Relaxed surfaces of Pt7Ag4 (R-3m)

Miller indices refer to the conventional cell with roughly a = 2.8 Å, c = 76.7 Å. A slab's termination, or an adsorbate's site, needn't be the most stable one. Unless it was free, the lattice is the bulk crystal's, which may come from another functional.

A (0 1 -1 11) slab (20 Ag and 35 Pt atoms), relaxed in r2SCAN:
55
Lattice="2.7803 0 0 1.3901 27.4436 0 0 0 23.5722" pbc="T T F"
Ag 1.39 2.88 6.954
Ag 2.78 15.026 7.031
Ag 2.78 20.091 7.01
Ag 2.78 25.173 6.953
Pt 1.39 7.782 7.243
Pt 2.78 0.248 7.258
Pt 2.78 5.435 7.264
Pt 2.78 10.128 7.314
Pt 1.39 22.601 7.316
Pt 1.39 12.476 7.364
Pt 1.39 17.531 7.386
Ag 2.78 2.112 9.342
Ag 1.39 19.482 9.441
Ag 1.39 24.517 9.379
Pt 1.39 4.588 9.453
Ag 1.39 14.443 9.464
Pt 2.78 21.961 9.541
Pt 2.78 26.993 9.468
Pt 2.78 7.075 9.564
Pt 1.39 9.487 9.619
Pt 2.78 16.929 9.616
Pt 2.78 11.93 9.67
Ag 1.39 1.312 11.707
Pt 2.78 3.801 11.66
Pt 1.39 26.262 11.712
Pt 1.39 6.285 11.752
Pt 2.78 8.765 11.82
Ag 2.78 18.738 11.82
Pt 1.39 21.247 11.786
Ag 2.78 23.756 11.752
Pt 1.39 11.249 11.912
Ag 2.78 13.739 11.865
Pt 1.39 16.232 11.86
Pt 1.39 3.121 13.902
Pt 2.78 5.563 13.953
Pt 1.39 7.975 14.009
Pt 2.78 20.533 14.031
Pt 2.78 25.565 13.956
Ag 2.78 0.607 14.109
Pt 2.78 10.462 14.119
Pt 2.78 15.501 14.104
Ag 1.39 23.012 14.131
Ag 1.39 12.939 14.23
Ag 1.39 17.977 14.194
Pt 2.78 2.575 16.209
Pt 1.39 24.963 16.186
Pt 1.39 4.923 16.259
Pt 2.78 7.269 16.329
Pt 1.39 9.616 16.308
Pt 1.39 14.802 16.314
Pt 1.39 19.893 16.256
Ag 1.39 0.025 16.542
Ag 2.78 12.17 16.619
Ag 2.78 17.321 16.62
Ag 2.78 22.403 16.563

A (0001) slab (4 Ag and 7 Pt atoms), relaxed in r2SCAN with the first 7 atoms held:
11
Lattice="2.7803 0 0 -1.3901 2.4078 0 0 0 37.9949" pbc="T T F"
Pt 0 1.605 11.888
Pt 0 0 14.184
Pt 1.39 0.803 16.497
Ag 0 1.605 18.872
Pt 0 0 21.262
Ag 1.39 0.803 23.644
Pt 0 1.605 26.028
Ag 0 0 7.2
Pt 1.39 0.803 9.573
Ag 0 0 28.425
Pt 1.39 0.803 30.784

A (0 1 -1 17) slab (20 Ag and 35 Pt atoms), relaxed in r2SCAN:
55
Lattice="2.7803 0 0 1.3901 29.3491 0 0 0 24.8003" pbc="T T F"
Ag 2.78 6.75 6.989
Ag 2.78 24.593 7.537
Pt 1.39 22.097 7.601
Pt 1.39 9.071 7.727
Pt 2.78 11.342 8.041
Ag 1.39 0.126 8.206
Pt 1.39 26.959 8.221
Pt 1.39 13.616 8.452
Pt 2.78 2.496 8.921
Ag 1.39 5.041 8.866
Pt 2.78 15.896 8.869
Ag 1.39 18.416 8.893
Pt 2.78 20.865 9.519
Pt 2.78 7.612 9.631
Ag 1.39 23.546 9.872
Pt 1.39 10.168 10.214
Pt 2.78 25.989 10.331
Pt 2.78 12.576 10.621
Ag 1.39 28.515 10.558
Pt 1.39 1.558 11.042
Pt 1.39 14.946 11.067
Ag 2.78 4.056 11.241
Ag 2.78 17.426 11.246
Pt 1.39 6.465 11.618
Pt 1.39 19.861 11.626
Ag 2.78 22.339 12.01
Pt 2.78 8.926 12.161
Pt 1.39 24.872 12.4
Pt 1.39 11.468 12.639
Ag 2.78 27.404 12.79
Pt 2.78 0.533 13.174
Pt 2.78 13.93 13.182
Ag 1.39 2.968 13.554
Ag 1.39 16.338 13.559
Pt 2.78 5.448 13.734
Pt 2.78 18.836 13.758
Pt 1.39 7.818 14.179
Ag 1.39 21.228 14.243
Pt 2.78 23.754 14.469
Pt 2.78 10.226 14.586
Ag 1.39 26.197 14.928
Pt 1.39 12.783 15.169
Pt 2.78 28.879 15.281
Ag 2.78 1.978 15.907
Pt 1.39 4.498 15.932
Ag 2.78 15.353 15.934
Pt 1.39 17.899 15.879
Pt 2.78 6.778 16.348
Ag 2.78 20.269 16.594
Pt 1.39 22.784 16.58
Pt 1.39 9.052 16.759
Pt 2.78 11.323 17.074
Pt 1.39 27.647 17.199
Ag 2.78 25.151 17.263
Ag 1.39 13.645 17.811

A (01-18) slab (20 Ag and 35 Pt atoms), relaxed in r2SCAN with the first 20 atoms held:
55
Lattice="2.7803 0 0 0 26.7663 0 0 0 25.878" pbc="T T F"
Pt 0 15.588 10.988
Pt 1.39 13.15 11.213
Pt 0 10.728 11.441
Pt 1.39 8.291 11.666
Ag 0 5.792 11.875
Pt 1.39 3.28 12.081
Ag 0 0.774 12.288
Pt 1.39 25.034 12.496
Ag 0 22.526 12.703
Pt 1.39 20.021 12.911
Ag 0 17.508 13.117
Pt 1.39 15.01 13.326
Pt 0 12.573 13.55
Pt 1.39 10.151 13.779
Pt 0 7.713 14.003
Ag 1.39 5.215 14.212
Pt 0 2.702 14.418
Ag 1.39 0.197 14.626
Pt 0 24.456 14.833
Ag 1.39 21.949 15.04
Ag 0 6.76 7.163
Ag 0 1.766 7.392
Pt 1.39 4.272 7.561
Ag 0 23.515 7.803
Pt 1.39 26.029 7.948
Ag 0 18.488 8.185
Pt 1.39 21.005 8.36
Pt 1.39 15.977 8.662
Pt 0 13.63 8.847
Pt 1.39 11.291 9.053
Pt 0 8.964 9.277
Ag 1.39 6.454 9.522
Pt 0 3.842 9.814
Ag 1.39 1.359 9.864
Pt 0 25.587 10.216
Ag 1.39 23.103 10.277
Pt 0 20.566 10.628
Ag 1.39 18.074 10.662
Pt 0 19.485 15.193
Pt 0 14.545 15.614
Ag 1.39 16.978 15.551
Pt 1.39 12.112 15.844
Pt 0 9.714 16.063
Pt 1.39 7.197 16.241
Pt 1.39 2.199 16.66
Ag 0 4.703 16.834
Pt 1.39 23.986 17.079
Ag 0 26.485 17.14
Pt 1.39 19.064 17.471
Ag 0 21.535 17.568
Pt 1.39 14.147 17.915
Ag 0 16.623 18.066
Pt 0 11.851 18.243
Pt 1.39 9.582 18.446
Pt 0 7.288 18.501

A (10-11) slab (20 Ag and 35 Pt atoms), relaxed in r2SCAN:
55
Lattice="2.7803 0 0 -1.3901 25.9971 0 0 0 27.5297" pbc="T T F"
Pt 0 4.304 7.716
Ag 1.39 1.884 7.947
Pt 1.39 15.986 8.048
Ag 0 7.014 8.618
Pt 0 13.79 8.705
Ag 1.39 18.674 9.008
Pt 1.39 25.753 9.167
Pt 1.39 11.616 9.354
Ag 0 23.331 9.395
Pt 1.39 4.718 9.913
Pt 0 9.452 10.103
Pt 0 16.409 10.292
Ag 0 2.347 10.479
Pt 1.39 21.17 10.546
Ag 1.39 7.188 11.106
Pt 1.39 14.091 11.105
Pt 1.39 0.067 11.449
Ag 0 18.917 11.48
Pt 0 11.817 11.781
Ag 1.39 23.67 11.941
Pt 0 4.829 12.221
Pt 1.39 9.554 12.564
Pt 1.39 16.615 12.595
Pt 0 21.375 12.923
Ag 1.39 2.505 13.038
Pt 0 14.303 13.42
Ag 0 7.244 13.587
Pt 0 0.149 13.765
Ag 1.39 19.05 13.943
Pt 1.39 11.992 14.11
Ag 0 23.789 14.492
Pt 1.39 4.919 14.607
Pt 0 9.68 14.935
Pt 0 16.741 14.965
Pt 1.39 21.465 15.309
Ag 0 2.625 15.589
Pt 1.39 14.478 15.749
Ag 1.39 7.377 16.05
Pt 1.39 0.23 16.081
Pt 0 12.203 16.425
Ag 0 19.107 16.424
Pt 0 5.124 16.983
Ag 1.39 23.947 17.05
Pt 1.39 9.885 17.238
Pt 1.39 16.843 17.427
Pt 0 21.576 17.616
Ag 1.39 2.964 18.135
Pt 0 14.678 18.176
Pt 0 0.541 18.363
Ag 0 7.621 18.521
Pt 1.39 12.504 18.825
Ag 1.39 19.28 18.912
Pt 0 10.308 19.482
Ag 0 24.411 19.583
Pt 1.39 21.991 19.814

A (01-18) slab (20 Ag and 35 Pt atoms), relaxed in r2SCAN:
55
Lattice="2.7803 0 0 0 26.7663 0 0 0 25.8591" pbc="T T F"
Ag 0 3.266 7.509
Pt 0 8.068 7.456
Pt 1.39 5.753 7.626
Ag 0 25.035 7.844
Pt 1.39 0.765 8.037
Ag 0 20.039 8.188
Pt 1.39 22.541 8.378
Ag 0 15.023 8.515
Pt 1.39 17.537 8.727
Pt 1.39 12.519 9.001
Pt 0 10.194 9.138
Pt 1.39 7.782 9.73
Pt 0 5.281 9.929
Ag 1.39 2.829 9.993
Pt 0 0.315 10.306
Ag 1.39 24.621 10.326
Pt 0 22.108 10.648
Ag 1.39 19.638 10.666
Ag 1.39 14.634 10.983
Pt 0 17.121 10.995
Pt 0 12.149 11.346
Pt 1.39 9.733 11.603
Pt 0 7.231 11.97
Pt 1.39 4.735 12.212
Ag 0 2.261 12.426
Pt 1.39 26.542 12.586
Ag 0 24.056 12.759
Pt 1.39 21.568 12.93
Ag 0 19.08 13.1
Pt 1.39 16.594 13.273
Ag 0 14.109 13.433
Pt 1.39 11.635 13.647
Pt 0 9.138 13.89
Pt 1.39 6.637 14.257
Pt 0 4.22 14.513
Ag 1.39 1.736 14.876
Pt 0 26.016 14.865
Pt 0 21.029 15.211
Ag 1.39 23.498 15.193
Ag 1.39 18.515 15.533
Pt 0 16.054 15.553
Pt 0 11.089 15.93
Ag 1.39 13.541 15.866
Pt 1.39 8.588 16.129
Pt 0 6.176 16.721
Pt 1.39 3.851 16.859
Pt 1.39 25.599 17.133
Ag 0 1.347 17.344
Pt 1.39 20.595 17.481
Ag 0 23.097 17.671
Pt 1.39 15.605 17.823
Ag 0 18.101 18.016
Pt 1.39 10.617 18.233
Ag 0 13.104 18.35
Pt 0 8.302 18.403

A (1 0 -1 28) slab (24 Ag and 42 Pt atoms), relaxed in r2SCAN:
66
Lattice="2.7803 0 0 0 34.3544 0 0 0 25.0703" pbc="T T F"
Ag 0 18.828 7.033
Ag 1.39 32.16 7.527
Pt 1.39 0.734 7.642
Pt 0 16.118 7.768
Pt 0 13.454 8.064
Ag 1.39 26.518 8.089
Pt 1.39 29.416 8.104
Pt 0 10.799 8.335
Ag 0 5.228 8.602
Pt 0 8.104 8.572
Ag 1.39 20.813 8.602
Pt 1.39 23.751 8.662
Pt 0 2.445 9.118
Pt 1.39 17.941 9.299
Ag 0 33.634 9.508
Pt 1.39 15.057 9.837
Pt 0 30.887 9.886
Pt 1.39 12.281 10.148
Ag 0 28.009 10.08
Pt 1.39 9.52 10.435
Pt 0 25.263 10.406
Ag 1.39 6.701 10.604
Ag 0 22.306 10.602
Pt 1.39 3.945 10.899
Pt 0 19.554 10.987
Ag 1.39 1.025 11.202
Pt 0 16.727 11.48
Pt 1.39 32.444 11.694
Pt 0 13.856 11.904
Ag 1.39 29.567 12.016
Pt 0 11.072 12.27
Pt 1.39 26.754 12.267
Ag 1.39 23.931 12.505
Ag 0 8.257 12.565
Pt 0 5.434 12.803
Pt 1.39 21.115 12.8
Ag 0 2.62 13.054
Pt 1.39 18.331 13.167
Pt 0 34.098 13.377
Pt 1.39 15.46 13.59
Ag 0 31.162 13.869
Pt 1.39 12.633 14.083
Pt 0 28.242 14.171
Ag 1.39 9.881 14.468
Ag 0 25.486 14.466
Pt 0 22.667 14.635
Pt 1.39 6.924 14.665
Pt 0 19.906 14.922
Ag 1.39 4.178 14.99
Pt 1.39 1.3 15.184
Pt 0 17.13 15.233
Ag 1.39 32.908 15.563
Pt 0 14.246 15.771
Pt 1.39 29.743 15.952
Pt 0 8.436 16.408
Ag 0 11.374 16.468
Pt 1.39 24.083 16.498
Ag 1.39 26.959 16.469
Pt 1.39 21.389 16.735
Pt 0 2.771 16.967
Ag 0 5.67 16.982
Pt 1.39 18.733 17.006
Pt 1.39 16.07 17.303
Pt 0 31.454 17.429
Ag 0 0.028 17.543
Ag 1.39 13.359 18.038

A (0001) slab (4 Ag and 7 Pt atoms), relaxed in r2SCAN with the first 7 atoms held:
11
Lattice="2.7803 0 0 -1.3901 2.4078 0 0 0 38.0024" pbc="T T F"
Ag 0 1.605 11.968
Pt 0 0 14.351
Ag 1.39 0.803 16.741
Pt 0 1.605 19.116
Pt 0 0 21.428
Pt 1.39 0.803 23.725
Pt 0 1.605 26.037
Ag 0 0 7.188
Pt 1.39 0.803 9.584
Ag 0 0 28.42
Pt 1.39 0.803 30.779

A (01-15) slab (20 Ag and 35 Pt atoms), relaxed in r2SCAN with the first 19 atoms held:
55
Lattice="2.7803 0 0 1.3901 26.2928 0 0 0 26.0644" pbc="T T F"
Pt 2.78 11.215 11.088
Ag 2.78 23.079 11.296
Pt 1.39 8.807 11.528
Pt 1.39 20.602 11.726
Ag 2.78 6.338 11.959
Ag 2.78 18.118 12.154
Pt 1.39 3.853 12.388
Pt 1.39 15.648 12.585
Ag 2.78 1.376 12.817
Pt 2.78 13.24 13.025
Pt 2.78 25.19 13.246
Pt 1.39 10.848 13.468
Ag 1.39 22.712 13.676
Pt 2.78 8.44 13.908
Pt 2.78 20.235 14.105
Ag 1.39 5.97 14.339
Ag 1.39 17.75 14.534
Pt 2.78 3.486 14.767
Pt 2.78 15.28 14.964
Ag 2.78 6.91 7.181
Ag 2.78 18.413 7.292
Ag 2.78 1.968 7.847
Pt 1.39 4.465 7.79
Pt 1.39 16.05 7.941
Pt 2.78 13.764 8.305
Pt 2.78 25.843 8.619
Pt 1.39 11.473 8.662
Ag 1.39 23.358 8.749
Pt 2.78 9.199 9.092
Pt 2.78 20.935 9.395
Ag 1.39 6.752 9.565
Ag 1.39 18.478 9.702
Pt 2.78 4.212 10.077
Pt 2.78 15.988 10.283
Ag 1.39 1.755 10.358
Pt 1.39 13.562 10.695
Pt 1.39 25.548 10.919
Ag 1.39 1.005 15.315
Pt 1.39 12.911 15.364
Pt 1.39 24.843 15.554
Pt 2.78 10.571 15.795
Pt 1.39 8.12 16.186
Ag 2.78 22.384 16.202
Pt 1.39 19.903 16.37
Ag 2.78 5.721 17.015
Pt 1.39 3.264 17.054
Ag 2.78 17.493 17.23
Pt 1.39 15.032 17.293
Pt 2.78 12.788 17.804
Ag 2.78 0.932 17.868
Pt 2.78 24.781 17.851
Pt 1.39 10.552 18.195
Pt 2.78 8.28 18.456
Pt 2.78 20.083 18.599
Ag 1.39 22.504 18.754
